Relaxed structures: Fm-3m LiF(100) on Imma Zn2SnO4(001) [spinel (100)]

5 cells of LiF(100) on 1 of Zn2SnO4(001), with [031] along [100]; the film is strained by −0.6% and −4.6% in the plane and +2.1% along its normal. The learned potential PET-MAD placed the film on the substrate, for up to three pairs of terminations. DFT then relaxed up to 6 Å on each side of the interface, with the rest of the substrate held and the rest of the film rigid, and the same atoms of each slab alone.

The interface (45 F, 45 Li, 48 O, 12 Sn and 24 Zn atoms), relaxed in r2SCAN+rVV10:
174
Lattice="5.9844 0 0 0 6.236 0 0 0 57.6" pbc="T T F"
Zn 2.978 4.676 7.29
O 5.98 0.123 7.539
O 5.983 2.992 7.54
O 2.989 0.202 7.728
Zn 1.309 1.557 7.681
Zn 4.669 1.558 7.675
O 2.989 2.913 7.727
Zn 5.981 4.676 8.405
Sn 2.992 0.018 9.838
O 1.607 1.558 9.84
O 4.376 1.558 9.841
Sn 2.992 3.098 9.837
O 1.63 4.675 9.764
O 4.353 4.677 9.767
Zn 0.001 1.558 11.039
O 2.992 3.232 11.871
O 2.992 6.123 11.871
Zn 1.496 4.677 11.965
Zn 4.488 4.677 11.965
O 0 3.224 12.092
O 0 6.13 12.092
Zn 2.992 1.559 12.908
Sn 0 0 14.13
O 1.399 1.559 14.136
O 4.585 1.559 14.136
Sn 0 3.118 14.13
O 1.399 4.677 14.124
O 4.585 4.677 14.124
Zn 2.992 4.677 15.352
O 0 0.106 16.168
O 0 3.013 16.168
Zn 1.496 1.559 16.295
Zn 4.488 1.559 16.295
O 2.992 0.106 16.422
O 2.992 3.013 16.422
Zn 0 4.677 17.238
Sn 2.992 0 18.46
O 1.593 1.559 18.454
O 4.391 1.559 18.454
Sn 2.992 3.118 18.46
O 1.593 4.677 18.466
O 4.391 4.677 18.466
Zn 0 1.559 19.682
O 2.992 3.224 20.498
O 2.992 6.13 20.498
Zn 1.496 4.677 20.625
Zn 4.488 4.677 20.625
O 0 3.224 20.752
O 0 6.13 20.752
Zn 2.992 1.559 21.568
Sn 0 0 22.79
O 1.399 1.559 22.795
O 4.585 1.559 22.795
Sn 0 3.118 22.79
O 1.399 4.677 22.784
O 4.585 4.677 22.784
Zn 2.992 4.677 24.012
O 0 0.106 24.828
O 0 3.013 24.828
Zn 1.496 1.559 24.955
Zn 4.488 1.559 24.955
O 2.992 0.106 25.081
O 2.992 3.013 25.081
Zn 0 4.677 25.898
O 1.599 1.56 27.096
O 4.382 1.555 27.098
Sn 2.996 3.118 27.114
O 1.597 4.671 27.12
O 4.386 4.679 27.124
Sn 2.985 6.233 27.115
Zn 5.982 1.555 28.287
O 2.99 3.218 29.156
O 2.985 6.13 29.157
O 5.968 3.215 29.346
Zn 1.497 4.652 29.277
Zn 4.481 4.694 29.277
O 0.025 6.129 29.342
Zn 2.982 1.558 30.235
Sn 0.037 0.014 31.363
O 4.613 1.504 31.408
Sn 5.926 3.089 31.366
O 4.625 4.692 31.439
O 1.378 1.602 31.486
O 1.324 4.653 31.45
Li 2.956 4.825 32.59
F 0.436 0.12 33.497
F 5.715 2.808 33.499
Li 1.546 1.858 33.644
F 2.067 3.761 33.985
F 3.222 1.388 34.117
Li 0.315 4.515 34.123
F 4.356 4.958 34.14
Li 4.723 0.495 34.151
Li 3.838 3.143 34.19
Li 3.14 1.252 36.028
Li 2.036 3.807 35.973
F 0.222 4.424 36.046
F 5.021 0.676 36.051
F 1.367 1.915 36.078
F 3.84 3.138 36.118
Li 4.338 5.033 36.062
Li 0.835 0.064 36.227
Li 5.622 2.535 36.246
F 2.574 5.661 36.213
Li 3.782 3.16 38.136
F 4.41 5.026 38.141
Li 2.605 5.643 38.138
F 0.79 0.052 38.161
Li 4.971 0.655 38.159
F 3.201 1.293 38.15
Li 1.423 1.926 38.16
F 5.596 2.536 38.152
F 1.995 3.777 38.154
Li 0.216 4.412 38.152
Li 0.803 0.041 40.179
F 4.992 0.664 40.179
Li 3.197 1.288 40.179
F 1.402 1.911 40.179
Li 5.591 2.535 40.179
F 3.796 3.159 40.179
Li 2 3.782 40.179
F 0.205 4.406 40.179
Li 4.394 5.029 40.179
F 2.599 5.653 40.179
F 0.803 0.041 42.203
Li 4.992 0.664 42.203
F 3.197 1.288 42.203
Li 1.402 1.911 42.203
F 5.591 2.535 42.203
Li 3.796 3.159 42.203
F 2 3.782 42.203
Li 0.205 4.406 42.203
F 4.394 5.029 42.203
Li 2.599 5.653 42.203
Li 0.803 0.041 44.227
F 4.992 0.664 44.227
Li 3.197 1.288 44.227
F 1.402 1.911 44.227
Li 5.591 2.535 44.227
F 3.796 3.159 44.227
Li 2 3.782 44.227
F 0.205 4.406 44.227
Li 4.394 5.029 44.227
F 2.599 5.653 44.227
F 0.803 0.041 46.251
Li 4.992 0.664 46.251
F 3.197 1.288 46.251
Li 1.402 1.911 46.251
F 5.591 2.535 46.251
Li 3.796 3.159 46.251
F 2 3.782 46.251
Li 0.205 4.406 46.251
F 4.394 5.029 46.251
Li 2.599 5.653 46.251
Li 0.806 0.042 48.286
F 4.995 0.664 48.28
Li 3.2 1.289 48.286
F 1.404 1.912 48.28
Li 5.593 2.537 48.286
F 3.798 3.159 48.28
Li 2.003 3.784 48.286
F 0.207 4.406 48.28
Li 4.396 5.031 48.286
F 2.601 5.653 48.28
F 0.807 0.041 50.338
Li 4.995 0.662 50.257
F 3.2 1.288 50.338
Li 1.404 1.909 50.257
F 5.594 2.535 50.338
Li 3.798 3.156 50.257
F 2.004 3.783 50.338
Li 0.207 4.404 50.257
F 4.397 5.03 50.338
Li 2.601 5.651 50.257

The strained slab of Fm-3m LiF(100) alone (45 F and 45 Li atoms), relaxed in r2SCAN+rVV10:
90
Lattice="5.9844 0 0 0 6.236 0 0 0 30.24" pbc="T T F"
F 0.126 1.074 6.998
F 2.52 2.321 6.998
F 4.913 3.568 6.998
F 1.323 4.816 6.998
F 3.717 6.063 6.999
Li 1.921 0.449 7.057
Li 4.315 1.697 7.057
Li 0.724 2.944 7.058
Li 3.118 4.19 7.057
Li 5.512 5.438 7.058
F 1.921 0.451 9.045
Li 0.126 1.075 9.034
F 4.315 1.698 9.045
Li 2.519 2.321 9.034
F 0.724 2.945 9.045
Li 4.912 3.568 9.038
F 3.118 4.192 9.045
Li 1.322 4.816 9.033
F 5.512 5.44 9.045
Li 3.716 6.061 9.031
Li 1.92 0.451 11.07
F 0.125 1.076 11.07
Li 4.313 1.697 11.069
F 2.519 2.323 11.07
Li 0.723 2.945 11.072
F 4.913 3.57 11.07
Li 3.116 4.193 11.071
F 1.322 4.817 11.071
Li 5.51 5.44 11.07
F 3.716 6.064 11.07
F 1.92 0.453 13.096
Li 0.125 1.077 13.096
F 4.314 1.7 13.096
Li 2.518 2.324 13.096
F 0.723 2.947 13.096
Li 4.912 3.571 13.096
F 3.117 4.195 13.096
Li 1.321 4.818 13.096
F 5.511 5.442 13.096
Li 3.715 6.066 13.096
Li 1.92 0.453 15.12
F 0.125 1.077 15.12
Li 4.314 1.7 15.12
F 2.518 2.324 15.12
Li 0.723 2.947 15.12
F 4.912 3.571 15.12
Li 3.117 4.195 15.12
F 1.321 4.818 15.12
Li 5.511 5.442 15.12
F 3.715 6.066 15.12
F 1.92 0.453 17.144
Li 0.125 1.077 17.144
F 4.314 1.7 17.144
Li 2.518 2.324 17.144
F 0.723 2.947 17.144
Li 4.912 3.571 17.144
F 3.117 4.195 17.144
Li 1.321 4.818 17.144
F 5.511 5.442 17.144
Li 3.715 6.066 17.144
Li 1.92 0.453 19.168
F 0.125 1.077 19.168
Li 4.314 1.7 19.168
F 2.518 2.324 19.168
Li 0.723 2.947 19.168
F 4.912 3.571 19.168
Li 3.117 4.195 19.168
F 1.321 4.818 19.168
Li 5.511 5.442 19.168
F 3.715 6.066 19.168
F 1.922 0.453 21.197
Li 0.127 1.078 21.204
F 4.316 1.7 21.197
Li 2.521 2.325 21.204
F 0.725 2.948 21.197
Li 4.915 3.572 21.204
F 3.119 4.195 21.197
Li 1.324 4.82 21.204
F 5.513 5.442 21.197
Li 3.718 6.067 21.204
Li 1.922 0.451 23.175
Li 4.316 1.698 23.175
Li 0.726 2.945 23.175
Li 3.119 4.192 23.175
Li 5.513 5.439 23.175
F 0.128 1.077 23.256
F 2.522 2.324 23.256
F 4.915 3.571 23.256
F 1.325 4.819 23.256
F 3.719 6.066 23.256

The interface (45 F, 45 Li, 48 O, 12 Sn and 24 Zn atoms), relaxed in r2SCAN+rVV10:
174
Lattice="5.9844 0 0 0 6.236 0 0 0 56" pbc="T T F"
O 1.316 1.557 6.726
O 4.663 1.557 6.725
O 1.336 4.676 6.663
O 4.644 4.676 6.66
Sn 5.982 3.121 6.872
Sn 5.983 6.23 6.872
Zn 2.992 4.674 7.84
O 5.979 0.104 8.879
Zn 1.52 1.557 8.872
Zn 4.455 1.558 8.867
O 5.981 3.012 8.879
O 2.989 0.082 8.993
O 2.988 3.032 8.994
Zn -0.001 4.676 9.905
O 1.601 1.558 11.039
O 4.383 1.558 11.04
Sn 2.993 3.117 11.044
Sn 2.992 6.235 11.044
O 1.602 4.675 11.085
O 4.38 4.677 11.085
Zn 0 1.559 12.268
O 2.992 3.224 13.084
O 2.992 6.13 13.084
Zn 1.496 4.677 13.211
Zn 4.488 4.677 13.211
O 0 3.224 13.338
O 0 6.13 13.338
Zn 2.992 1.559 14.154
Sn 0 0 15.376
O 1.399 1.559 15.382
O 4.585 1.559 15.382
Sn 0 3.118 15.376
O 1.399 4.677 15.37
O 4.585 4.677 15.37
Zn 2.992 4.677 16.598
O 0 0.106 17.414
O 0 3.013 17.414
Zn 1.496 1.559 17.541
Zn 4.488 1.559 17.541
O 2.992 0.106 17.668
O 2.992 3.013 17.668
Zn 0 4.677 18.484
Sn 2.992 0 19.706
O 1.593 1.559 19.7
O 4.391 1.559 19.7
Sn 2.992 3.118 19.706
O 1.593 4.677 19.712
O 4.391 4.677 19.712
Zn 0 1.559 20.928
O 2.992 3.224 21.744
O 2.992 6.13 21.744
Zn 1.496 4.677 21.871
Zn 4.488 4.677 21.871
O 0 3.224 21.998
O 0 6.13 21.998
Zn 2.992 1.559 22.814
Sn 0 0 24.036
O 1.399 1.559 24.041
O 4.585 1.559 24.041
Sn 0 3.118 24.036
O 1.399 4.677 24.03
O 4.585 4.677 24.03
Zn 2.992 4.677 25.258
O 5.982 0.103 26.069
O 5.981 2.999 26.068
Zn 1.493 1.533 26.205
Zn 4.485 1.539 26.2
O 2.994 2.997 26.289
O 2.999 0.091 26.354
Zn 0.001 4.668 27.112
O 1.585 1.571 28.349
Sn 2.956 3.147 28.301
O 1.582 4.684 28.348
O 4.395 4.667 28.338
Sn 2.985 0 28.406
O 4.367 1.565 28.384
Zn 5.837 1.229 29.677
O 2.764 0.094 30.427
O 3.114 3.41 30.36
Zn 4.905 4.18 30.372
Zn 1.522 4.761 30.612
O 5.844 5.807 30.707
O 0.394 2.819 30.762
Zn 2.131 1.816 30.926
Li 5.506 5.617 32.672
F 2.494 2.224 32.918
Li 0.576 2.932 32.858
F 1.366 4.773 32.903
F 4.846 3.597 33.046
F 0.149 1.081 33.181
Li 4.339 1.669 33.168
Li 3.145 4.233 33.168
F 3.719 6.074 33.179
Li 1.915 0.361 33.264
Li 0.11 1.067 35.124
F 4.288 1.722 35.125
F 0.721 2.947 35.121
Li 4.926 3.601 35.082
F 3.089 4.173 35.109
Li 3.752 6.049 35.128
F 1.923 0.429 35.156
Li 2.488 2.316 35.192
Li 1.284 4.784 35.179
F 5.522 5.432 35.193
Li 1.913 0.44 37.175
F 0.119 1.077 37.169
Li 4.31 1.699 37.164
F 2.509 2.318 37.166
Li 0.705 2.939 37.17
F 4.901 3.564 37.169
Li 3.118 4.19 37.175
F 1.322 4.805 37.178
Li 5.505 5.436 37.165
F 3.708 6.061 37.169
F 1.914 0.448 39.197
Li 0.119 1.071 39.197
F 4.308 1.695 39.197
Li 2.513 2.318 39.197
F 0.717 2.942 39.197
Li 4.907 3.566 39.197
F 3.111 4.189 39.197
Li 1.316 4.813 39.197
F 5.505 5.436 39.197
Li 3.71 6.06 39.197
Li 1.914 0.448 41.221
F 0.119 1.071 41.221
Li 4.308 1.695 41.221
F 2.513 2.318 41.221
Li 0.717 2.942 41.221
F 4.907 3.566 41.221
Li 3.111 4.189 41.221
F 1.316 4.813 41.221
Li 5.505 5.436 41.221
F 3.71 6.06 41.221
F 1.914 0.448 43.245
Li 0.119 1.071 43.245
F 4.308 1.695 43.245
Li 2.513 2.318 43.245
F 0.717 2.942 43.245
Li 4.907 3.566 43.245
F 3.111 4.189 43.245
Li 1.316 4.813 43.245
F 5.505 5.436 43.245
Li 3.71 6.06 43.245
Li 1.914 0.448 45.269
F 0.119 1.071 45.269
Li 4.308 1.695 45.269
F 2.513 2.318 45.269
Li 0.717 2.942 45.269
F 4.907 3.566 45.269
Li 3.111 4.189 45.269
F 1.316 4.813 45.269
Li 5.505 5.436 45.269
F 3.71 6.06 45.269
F 1.916 0.448 47.298
Li 0.121 1.073 47.304
F 4.31 1.695 47.298
Li 2.515 2.32 47.304
F 0.72 2.942 47.298
Li 4.909 3.567 47.304
F 3.113 4.189 47.298
Li 1.318 4.814 47.304
F 5.507 5.437 47.298
Li 3.712 6.061 47.304
Li 1.917 0.445 49.275
Li 4.31 1.692 49.275
Li 0.72 2.94 49.275
Li 3.114 4.187 49.275
Li 5.507 5.434 49.275
F 0.122 1.072 49.356
F 2.516 2.319 49.356
F 4.91 3.566 49.356
F 1.319 4.813 49.356
F 3.713 6.061 49.356
